Relaxed structures from a DFT study of these cases:
- the H-O pair (interstitial H and O off-centre on a vacant Ir site) in Ir (Fm-3m); 108-site supercell
- interstitial H in Ir (Fm-3m); 108-site supercell
- O off-centre on a vacant Ir site in Ir (Fm-3m); 108-site supercell

They can include metastable forms, forms that only their symmetry keeps from distorting, and reference structures, such as a clean host or a free molecule. Many lattices were held, and may come from another functional. Learned potentials proposed many of the starting structures, and made any amorphous part.

A supercell with interstitial H and O in place of Ir (1 H, 107 Ir and 1 O atoms), relaxed in r2SCAN:
109
Lattice="0 -11.5579 0 -11.5579 0 0 0 0 -11.5579" pbc="T T T"
Ir -11.553 -11.555 -11.555
Ir -9.63 -9.629 -11.551
Ir -11.55 -7.702 -11.551
Ir -9.634 -5.777 -11.557
Ir -7.704 -11.547 -11.547
Ir -7.704 -7.708 -11.54
Ir -7.709 -5.777 -9.66
Ir -9.63 -11.551 -9.629
Ir -11.556 -9.634 -9.634
Ir -7.697 -9.607 -9.607
Ir -3.85 -9.636 -9.636
Ir -9.611 -7.71 -9.626
Ir -5.783 -7.719 -9.647
Ir -1.923 -7.706 -9.637
Ir -3.842 -5.778 -9.643
Ir -0.003 -5.774 -9.636
Ir -9.635 -3.853 -9.631
Ir -5.777 -3.841 -9.642
Ir -1.924 -3.844 -9.632
Ir -7.706 -1.922 -9.636
Ir -3.846 -1.923 -9.633
Ir -0.002 -1.923 -9.635
Ir -5.777 0.001 -9.633
Ir -1.924 -0.003 -9.635
Ir -5.732 -5.735 -7.814
Ir -11.55 -11.551 -7.702
Ir -7.704 -11.54 -7.708
Ir -9.611 -9.626 -7.71
Ir -5.783 -9.647 -7.719
Ir -1.923 -9.637 -7.706
Ir -3.859 -7.717 -7.717
Ir -0.013 -7.712 -7.712
Ir -9.641 -5.776 -7.729
Ir -1.925 -5.78 -7.707
Ir -7.711 -3.854 -7.718
Ir -3.849 -3.848 -7.707
Ir -0.013 -3.842 -7.704
Ir -9.636 -1.923 -7.706
Ir -5.783 -1.925 -7.706
Ir -1.914 -1.906 -7.702
Ir -3.848 -0.004 -7.704
H -9.065 -7.458 -7.458
O -7.018 -7.035 -7.035
Ir -9.634 -11.557 -5.777
Ir -7.709 -9.66 -5.777
Ir -3.842 -9.643 -5.778
Ir -0.003 -9.636 -5.774
Ir -9.641 -7.729 -5.776
Ir -1.925 -7.707 -5.78
Ir -3.852 -5.778 -5.778
Ir -0.008 -5.775 -5.775
Ir -5.778 -3.851 -5.778
Ir -1.933 -3.854 -5.784
Ir -9.641 -3.844 -5.779
Ir -7.706 -1.924 -5.781
Ir -3.853 -1.933 -5.783
Ir -0.001 -1.93 -5.773
Ir -5.775 -0.003 -5.777
Ir -1.929 0 -5.772
Ir -5.732 -7.814 -5.735
Ir -7.793 -5.727 -5.727
Ir -9.635 -9.631 -3.853
Ir -7.711 -7.718 -3.854
Ir -5.778 -5.778 -3.851
Ir -1.933 -5.784 -3.854
Ir -3.854 -3.852 -3.852
Ir -0.006 -3.851 -3.851
Ir -5.784 -1.932 -3.852
Ir -1.927 -1.927 -3.853
Ir -3.851 -0.007 -3.851
Ir 0 -0.002 -3.855
Ir -5.777 -9.642 -3.841
Ir -1.924 -9.632 -3.844
Ir -3.849 -7.707 -3.848
Ir -0.013 -7.704 -3.842
Ir -9.641 -5.779 -3.844
Ir -7.707 -3.846 -3.846
Ir -9.633 -1.925 -3.847
Ir -7.707 -0.004 -3.848
Ir -7.706 -9.636 -1.922
Ir -3.846 -9.633 -1.923
Ir -0.002 -9.635 -1.923
Ir -9.636 -7.706 -1.923
Ir -5.783 -7.706 -1.925
Ir -1.914 -7.702 -1.906
Ir -7.706 -5.781 -1.924
Ir -3.853 -5.783 -1.933
Ir -0.001 -5.773 -1.93
Ir -5.784 -3.852 -1.932
Ir -1.927 -3.853 -1.927
Ir -9.633 -3.847 -1.925
Ir -7.704 -1.908 -1.908
Ir -3.853 -1.927 -1.927
Ir -0.002 -1.925 -1.925
Ir -9.634 -0.003 -1.923
Ir -5.774 -0.002 -1.928
Ir -1.924 -0.002 -1.925
Ir -5.777 -9.633 0.001
Ir -1.924 -9.635 -0.003
Ir -3.848 -7.704 -0.004
Ir -5.775 -5.777 -0.003
Ir -1.929 -5.772 0
Ir -3.851 -3.851 -0.007
Ir 0 -3.855 -0.002
Ir -7.707 -3.848 -0.004
Ir -9.634 -1.923 -0.003
Ir -5.774 -1.928 -0.002
Ir -1.924 -1.925 -0.002
Ir -3.857 -0.001 -0.001

A supercell with interstitial H and O in place of Ir (1 H, 107 Ir and 1 O atoms), relaxed in r2SCAN:
109
Lattice="0 -11.5579 0 -11.5579 0 0 0 0 -11.5579" pbc="T T T"
Ir -1.934 -1.927 -11.554
Ir -3.854 -0.008 -11.554
O -7.067 -5.141 -10.27
Ir -9.61 -7.683 -9.691
Ir -9.635 -11.556 -9.633
Ir -1.912 -11.544 -9.635
Ir -7.7 -9.619 -9.637
Ir -3.848 -9.637 -9.634
Ir 0 -9.631 -9.64
Ir -5.775 -7.725 -9.622
Ir -1.925 -7.709 -9.633
Ir -11.546 -5.774 -9.637
Ir -3.858 -5.789 -9.621
Ir -1.926 -3.853 -9.63
Ir -9.652 -3.849 -9.622
Ir -7.716 -1.931 -9.621
Ir -3.853 -1.927 -9.629
Ir -0.005 -1.922 -9.634
Ir -5.78 0 -9.63
Ir -5.748 -3.822 -9.535
H -9.505 -7.579 -7.831
Ir -7.704 -11.556 -7.702
Ir -3.845 -11.555 -7.704
Ir -0.005 -11.556 -7.703
Ir -9.632 -9.66 -7.705
Ir -5.775 -9.634 -7.705
Ir -1.924 -9.636 -7.703
Ir -7.646 -7.683 -7.727
Ir -3.848 -7.71 -7.701
Ir -0.028 -7.706 -7.705
Ir -5.775 -5.789 -7.685
Ir -1.925 -5.778 -7.702
Ir -9.61 -5.72 -7.727
Ir -3.845 -3.853 -7.699
Ir -7.715 -3.849 -7.685
Ir -0.003 -3.848 -7.705
Ir -9.636 -1.922 -7.701
Ir -5.779 -1.918 -7.699
Ir -1.924 -1.919 -7.704
Ir -9.634 -11.556 -5.774
Ir -7.696 -9.631 -5.779
Ir -3.856 -9.635 -5.776
Ir -0.001 -9.633 -5.778
Ir -9.632 -7.706 -5.751
Ir -5.775 -7.706 -5.776
Ir -1.924 -7.708 -5.774
Ir -7.7 -5.774 -5.791
Ir -3.848 -5.776 -5.774
Ir 0 -5.77 -5.779
Ir -9.632 -3.848 -5.776
Ir -5.775 -3.848 -5.778
Ir -1.931 -3.846 -5.778
Ir -7.703 -1.922 -5.774
Ir -3.851 -1.925 -5.775
Ir -0.003 -1.929 -5.776
Ir -5.772 -0.004 -5.778
Ir -1.927 0 -5.776
Ir -7.702 -11.544 -3.867
Ir -9.634 -9.636 -3.855
Ir -1.927 -9.634 -3.852
Ir -7.704 -7.709 -3.854
Ir -3.845 -7.706 -3.855
Ir -0.005 -7.708 -3.855
Ir -9.635 -5.778 -3.854
Ir -5.78 -5.78 -3.853
Ir -1.912 -5.776 -3.867
Ir -7.706 -3.853 -3.853
Ir -9.632 -1.919 -3.855
Ir -1.927 -1.926 -3.852
Ir -3.853 -0.001 -3.852
Ir -0.003 0 -3.852
Ir -5.772 -9.633 -3.848
Ir -3.854 -3.857 -3.845
Ir -0.001 -3.846 -3.848
Ir -5.783 -1.927 -3.845
Ir -9.632 -11.555 -1.934
Ir -7.703 -9.637 -1.931
Ir -3.851 -9.636 -1.928
Ir -0.003 -9.635 -1.923
Ir -9.636 -7.71 -1.931
Ir -5.779 -7.712 -1.934
Ir -1.924 -7.706 -1.934
Ir -7.716 -5.789 -1.921
Ir -3.853 -5.781 -1.926
Ir -0.005 -5.776 -1.931
Ir -9.638 -3.853 -1.934
Ir -5.778 -3.852 -1.928
Ir -1.934 -3.857 -1.925
Ir -7.708 -1.927 -1.926
Ir -3.853 -1.927 -1.926
Ir -0.004 -1.925 -1.928
Ir -5.783 -0.008 -1.925
Ir -1.927 -0.001 -1.926
Ir -9.632 -9.634 -0.004
Ir -5.775 -9.633 -0.004
Ir -1.931 -9.633 -0.007
Ir -7.715 -7.725 -0.004
Ir -3.845 -7.712 0
Ir -0.003 -7.706 -0.004
Ir -5.748 -5.875 -0.031
Ir -9.652 -5.789 -0.004
Ir -1.926 -5.78 0.001
Ir -3.851 -3.852 -0.001
Ir -7.802 -3.822 -0.031
Ir -0.001 -3.848 -0.004
Ir -9.638 -1.918 0
Ir -5.778 -1.924 -0.001
Ir -7.706 0 0.001
Ir -0.001 -0.004 -0.007

A supercell with interstitial H and O in place of Ir (1 H, 107 Ir and 1 O atoms), relaxed in r2SCAN:
109
Lattice="0 -11.5579 0 -11.5579 0 0 0 0 -11.5579" pbc="T T T"
Ir -0.007 -3.852 -11.554
Ir -5.779 -1.925 -11.556
Ir -1.927 -1.933 -11.553
O -5.141 -7.065 -10.27
Ir -9.613 -7.706 -9.673
Ir -9.62 -11.55 -9.637
Ir -5.78 -11.539 -9.63
Ir -3.858 -9.651 -9.618
Ir -7.668 -9.609 -9.643
Ir -0.004 -9.642 -9.638
Ir -1.936 -7.717 -9.622
Ir -7.717 -5.774 -9.623
Ir -0.006 -5.775 -9.637
Ir -5.79 -3.857 -9.62
Ir -1.927 -3.85 -9.63
Ir -9.635 -3.847 -9.634
Ir -11.541 -1.909 -9.636
Ir -7.707 -1.923 -9.631
Ir -3.855 -1.925 -9.63
Ir -1.924 -0.004 -9.633
Ir -3.822 -5.746 -9.537
Ir -7.621 -7.7 -7.75
Ir -7.701 -11.555 -7.705
Ir -9.626 -9.672 -7.707
Ir -5.772 -9.606 -7.735
Ir -1.927 -9.637 -7.702
H -9.581 -7.751 -7.7
Ir -3.856 -7.72 -7.688
Ir -0.037 -7.705 -7.701
Ir -5.791 -5.778 -7.687
Ir -1.922 -5.776 -7.699
Ir -9.631 -5.738 -7.704
Ir -7.706 -3.846 -7.7
Ir -3.852 -3.845 -7.7
Ir -0.001 -3.843 -7.705
Ir -9.635 -1.923 -7.702
Ir -5.78 -1.923 -7.701
Ir -1.919 -1.924 -7.705
Ir -3.85 0.001 -7.705
Ir -0.001 -0.005 -7.702
Ir -9.627 -11.556 -5.78
Ir -5.774 -11.549 -5.789
Ir -7.697 -9.637 -5.779
Ir -3.851 -9.635 -5.779
Ir -0.005 -9.641 -5.768
Ir -5.781 -7.708 -5.799
Ir -1.926 -7.704 -5.773
Ir -7.699 -5.771 -5.774
Ir -3.851 -5.775 -5.777
Ir -0.01 -5.767 -5.772
Ir -9.633 -3.854 -5.775
Ir -5.776 -3.848 -5.774
Ir -1.927 -3.85 -5.773
Ir -7.706 -1.923 -5.773
Ir -3.847 -1.929 -5.78
Ir -0.001 -1.925 -5.775
Ir -1.931 -0.003 -5.777
Ir -9.625 -7.701 -5.743
Ir -9.636 -9.638 -3.853
Ir -5.779 -9.636 -3.856
Ir -1.922 -9.633 -3.853
Ir -11.545 -7.702 -3.866
Ir -7.707 -7.707 -3.855
Ir -3.856 -7.707 -3.856
Ir -5.778 -5.782 -3.853
Ir 0 -3.852 -3.85
Ir -7.705 -3.845 -3.853
Ir -9.634 -1.926 -3.854
Ir -5.775 -1.909 -3.869
Ir -1.926 -1.927 -3.852
Ir -7.708 -0.005 -3.854
Ir 0 -0.004 -3.851
Ir -9.632 -5.771 -3.846
Ir -1.929 -5.783 -3.844
Ir -3.856 -3.853 -3.845
Ir -3.847 -0.001 -3.849
Ir -7.708 -9.637 -1.93
Ir -3.853 -9.636 -1.934
Ir 0 -9.634 -1.933
Ir -9.635 -7.705 -1.93
Ir -5.792 -7.718 -1.922
Ir -1.925 -7.706 -1.927
Ir -7.71 -5.778 -1.933
Ir -3.852 -5.779 -1.929
Ir -0.008 -5.782 -1.924
Ir -9.636 -3.851 -1.926
Ir -5.779 -3.852 -1.927
Ir -1.926 -3.852 -1.926
Ir -7.706 -1.925 -1.934
Ir -3.856 -1.933 -1.925
Ir 0.001 -1.927 -1.925
Ir -9.633 -0.002 -1.922
Ir -5.777 -0.004 -1.93
Ir -1.926 -0.006 -1.927
Ir -9.63 -9.636 -0.004
Ir -5.793 -9.65 0.001
Ir -1.921 -9.637 -0.002
Ir -3.824 -7.801 -0.031
Ir -7.72 -7.721 -0.001
Ir -0.001 -7.706 0
Ir -9.632 -5.775 -0.004
Ir -1.926 -5.778 -0.002
Ir -5.873 -5.748 -0.033
Ir -7.71 -3.844 -0.002
Ir -3.851 -3.85 -0.001
Ir -9.632 -1.929 -0.004
Ir -7.706 -0.001 -0.004
Ir -3.85 -0.001 -0.002
Ir -0.003 -0.002 -0.006

A supercell with interstitial H and O in place of Ir (1 H, 107 Ir and 1 O atoms), relaxed in r2SCAN:
109
Lattice="0 -11.5579 0 -11.5579 0 0 0 0 -11.5579" pbc="T T T"
Ir -11.554 -11.554 -11.554
Ir -9.63 -9.63 -11.552
Ir -7.701 -7.701 -11.545
Ir -5.769 -7.713 -9.654
Ir -7.713 -5.769 -9.654
Ir -9.63 -11.552 -9.63
Ir -11.552 -9.63 -9.63
Ir -7.669 -9.622 -9.622
Ir -3.849 -9.636 -9.636
Ir -9.622 -7.669 -9.622
Ir -1.923 -7.707 -9.635
Ir -3.844 -5.778 -9.638
Ir 0 -5.778 -9.632
Ir -9.636 -3.849 -9.636
Ir -5.778 -3.844 -9.638
Ir -1.923 -3.847 -9.634
Ir -7.707 -1.923 -9.635
Ir -3.847 -1.923 -9.634
Ir -0.002 -1.922 -9.635
Ir -5.778 0 -9.632
Ir -1.922 -0.002 -9.635
H -8.436 -8.436 -8.436
Ir -5.747 -5.747 -7.802
Ir -7.701 -11.545 -7.701
Ir -5.769 -9.654 -7.713
Ir -9.622 -9.622 -7.669
Ir -1.923 -9.635 -7.707
Ir -11.545 -7.701 -7.701
Ir -3.858 -7.716 -7.716
Ir -9.654 -5.769 -7.713
Ir -1.924 -5.781 -7.706
Ir -7.716 -3.858 -7.716
Ir -3.852 -3.852 -7.707
Ir -0.006 -3.846 -7.706
Ir -9.635 -1.923 -7.707
Ir -5.781 -1.924 -7.706
Ir -1.914 -1.914 -7.704
Ir -3.846 -0.006 -7.706
Ir 0.001 0.001 -7.706
O -7.065 -7.065 -7.065
Ir -7.713 -9.654 -5.769
Ir -3.844 -9.638 -5.778
Ir 0 -9.632 -5.778
Ir -9.654 -7.713 -5.769
Ir -1.924 -7.706 -5.781
Ir -3.85 -5.777 -5.777
Ir -0.001 -5.775 -5.775
Ir -1.933 -3.853 -5.783
Ir -9.638 -3.844 -5.778
Ir -5.777 -3.85 -5.777
Ir -7.706 -1.924 -5.781
Ir -3.853 -1.933 -5.783
Ir -0.001 -1.93 -5.775
Ir -9.632 0 -5.778
Ir -5.775 -0.001 -5.775
Ir -1.93 -0.001 -5.775
Ir -5.747 -7.802 -5.747
Ir -7.802 -5.747 -5.747
Ir -7.716 -7.716 -3.858
Ir -3.852 -7.707 -3.852
Ir -1.933 -5.783 -3.853
Ir -7.707 -3.852 -3.852
Ir -3.852 -3.852 -3.852
Ir -0.005 -3.851 -3.851
Ir -5.783 -1.933 -3.853
Ir -1.927 -1.927 -3.853
Ir -3.851 -0.005 -3.851
Ir -0.002 -0.002 -3.857
Ir -9.636 -9.636 -3.849
Ir -5.778 -9.638 -3.844
Ir -1.923 -9.634 -3.847
Ir -0.006 -7.706 -3.846
Ir -9.638 -5.778 -3.844
Ir -5.777 -5.777 -3.85
Ir -9.634 -1.923 -3.847
Ir -7.706 -0.006 -3.846
Ir -7.707 -9.635 -1.923
Ir -3.847 -9.634 -1.923
Ir -0.002 -9.635 -1.922
Ir -9.635 -7.707 -1.923
Ir -5.781 -7.706 -1.924
Ir -1.914 -7.704 -1.914
Ir -7.706 -5.781 -1.924
Ir -3.853 -5.783 -1.933
Ir -0.001 -5.775 -1.93
Ir -5.783 -3.853 -1.933
Ir -1.927 -3.853 -1.927
Ir -9.634 -3.847 -1.923
Ir -7.704 -1.914 -1.914
Ir -3.853 -1.927 -1.927
Ir -0.002 -1.926 -1.926
Ir -9.635 -0.002 -1.922
Ir -5.775 -0.001 -1.93
Ir -1.926 -0.002 -1.926
Ir -5.778 -9.632 0
Ir -1.922 -9.635 -0.002
Ir -3.846 -7.706 -0.006
Ir 0.001 -7.706 0.001
Ir -9.632 -5.778 0
Ir -5.775 -5.775 -0.001
Ir -1.93 -5.775 -0.001
Ir -3.851 -3.851 -0.005
Ir -0.002 -3.857 -0.002
Ir -7.706 -3.846 -0.006
Ir -9.635 -1.922 -0.002
Ir -5.775 -1.93 -0.001
Ir -1.926 -1.926 -0.002
Ir -7.706 0.001 0.001
Ir -3.857 -0.002 -0.002

A supercell with interstitial H and O in place of Ir (1 H, 107 Ir and 1 O atoms), relaxed in r2SCAN:
109
Lattice="0 -11.5579 0 -11.5579 0 0 0 0 -11.5579" pbc="T T T"
Ir -11.555 -11.555 -11.555
Ir -9.63 -9.63 -11.554
Ir -7.704 -11.55 -11.55
Ir -7.701 -7.714 -11.546
Ir -5.773 -7.725 -9.652
Ir -7.684 -5.765 -9.667
Ir -9.631 -11.552 -9.631
Ir -11.554 -9.63 -9.63
Ir -7.696 -9.617 -9.608
Ir -3.849 -9.636 -9.635
Ir -9.626 -7.738 -9.626
Ir -1.922 -7.707 -9.636
Ir -3.842 -5.778 -9.641
Ir 0 -5.778 -9.632
Ir -9.634 -3.849 -9.634
Ir -5.779 -3.841 -9.639
Ir -1.923 -3.847 -9.632
Ir -7.706 -1.922 -9.635
Ir -3.847 -1.925 -9.633
Ir -0.002 -1.924 -9.634
Ir -5.777 0.001 -9.632
Ir -1.922 -0.003 -9.636
H -8.488 -6.955 -8.488
Ir -5.732 -5.738 -7.805
Ir -11.55 -11.55 -7.704
Ir -7.706 -11.538 -7.706
Ir -9.608 -9.617 -7.696
Ir -5.784 -9.647 -7.72
Ir -1.923 -9.636 -7.707
Ir -11.546 -7.714 -7.701
Ir -3.858 -7.718 -7.717
Ir -9.667 -5.765 -7.684
Ir -1.925 -5.782 -7.706
Ir -7.711 -3.849 -7.711
Ir -3.847 -3.848 -7.707
Ir -0.013 -3.839 -7.708
Ir -9.635 -1.922 -7.706
Ir -5.781 -1.924 -7.706
Ir -1.913 -1.905 -7.703
Ir -3.849 -0.003 -7.706
O -7.034 -7.046 -7.034
Ir -7.72 -9.647 -5.784
Ir -3.843 -9.641 -5.779
Ir 0 -9.635 -5.775
Ir -9.652 -7.725 -5.773
Ir -1.925 -7.706 -5.781
Ir -3.851 -5.778 -5.778
Ir -0.004 -5.777 -5.776
Ir -5.776 -3.851 -5.776
Ir -1.934 -3.852 -5.783
Ir -9.639 -3.841 -5.779
Ir -7.706 -1.924 -5.781
Ir -3.853 -1.932 -5.783
Ir -0.001 -1.928 -5.774
Ir -9.632 0.001 -5.777
Ir -5.777 -0.001 -5.777
Ir -1.929 -0.001 -5.773
Ir -5.736 -7.812 -5.736
Ir -7.805 -5.738 -5.732
Ir -7.717 -7.718 -3.858
Ir -5.778 -5.778 -3.851
Ir -1.932 -5.783 -3.854
Ir -3.853 -3.853 -3.853
Ir -0.007 -3.85 -3.85
Ir -5.783 -1.932 -3.853
Ir -1.927 -1.927 -3.853
Ir -3.852 -0.006 -3.852
Ir -0.001 -0.002 -3.856
Ir -9.635 -9.636 -3.849
Ir -5.779 -9.641 -3.843
Ir -1.925 -9.633 -3.846
Ir -3.85 -7.706 -3.85
Ir -0.005 -7.703 -3.847
Ir -9.641 -5.778 -3.842
Ir -7.707 -3.848 -3.847
Ir -9.633 -1.925 -3.847
Ir -7.706 -0.003 -3.849
Ir -7.707 -9.636 -1.923
Ir -3.846 -9.633 -1.925
Ir -0.005 -9.635 -1.924
Ir -9.636 -7.707 -1.922
Ir -5.781 -7.706 -1.925
Ir -1.914 -7.702 -1.914
Ir -7.706 -5.782 -1.925
Ir -3.854 -5.783 -1.932
Ir 0 -5.774 -1.928
Ir -5.783 -3.852 -1.934
Ir -1.927 -3.853 -1.927
Ir -9.632 -3.847 -1.923
Ir -7.703 -1.905 -1.913
Ir -3.853 -1.927 -1.927
Ir -0.002 -1.925 -1.925
Ir -9.636 -0.003 -1.922
Ir -5.773 -0.001 -1.929
Ir -1.925 -0.002 -1.925
Ir -5.775 -9.635 0
Ir -1.924 -9.635 -0.005
Ir -3.847 -7.703 -0.005
Ir -0.001 -7.701 -0.001
Ir -9.632 -5.778 0
Ir -5.776 -5.777 -0.004
Ir -1.928 -5.774 0
Ir -3.85 -3.85 -0.007
Ir -0.001 -3.857 -0.001
Ir -7.708 -3.839 -0.013
Ir -9.634 -1.924 -0.002
Ir -5.774 -1.928 -0.001
Ir -1.925 -1.925 -0.002
Ir -3.856 -0.002 -0.001
